Relaxed crystal structures

FeF5 (Cmcm), relaxed in r2SCAN+U:
{"group": "Cmcm", "cell": {"a": 8.553, "b": 7.826, "c": 5.218}, "sites": [["Fe", "4c", 0, 0.1747, 0.25], ["F", "4a", 0, 0, 0], ["F", "8f", 0, 0.3234, 0.0142], ["F", "8g", 0.2005, 0.1606, 0.25]]}

RbFeF4 (P-6m2), relaxed in r2SCAN+U:
{"group": "P-6m2", "cell": {"a": 6.606, "c": 3.952}, "sites": [["Rb", "1a", 0, 0, 0], ["Fe", "1d", "1/3", "2/3", 0.5], ["F", "1c", "1/3", "2/3", 0], ["F", "3k", 0.1725, 0.8275, 0.5]]}

RbFe2F7 (P-62m), relaxed in r2SCAN+U:
{"group": "P-62m", "cell": {"a": 6.673, "c": 11.92}, "sites": [["Rb", "1a", 0, 0, 0], ["Fe", "2c", "1/3", "2/3", 0], ["F", "3f", 0.424, 0, 0], ["F", "4h", "1/3", "2/3", 0.1496]]}

Rb2FeF5 (P4/mmm), relaxed in r2SCAN+U:
{"group": "P4/mmm", "cell": {"a": 6.211, "c": 3.969}, "sites": [["Rb", "2e", 0, 0.5, 0.5], ["Fe", "1a", 0, 0, 0], ["F", "1b", 0, 0, 0.5], ["F", "4j", 0.2181, 0.2181, 0]]}

KFeF4 (P-6m2), relaxed in r2SCAN+U:
{"group": "P-6m2", "cell": {"a": 6.33, "c": 3.929}, "sites": [["K", "1a", 0, 0, 0], ["Fe", "1d", "1/3", "2/3", 0.5], ["F", "1c", "1/3", "2/3", 0], ["F", "3k", 0.1653, 0.8347, 0.5]]}
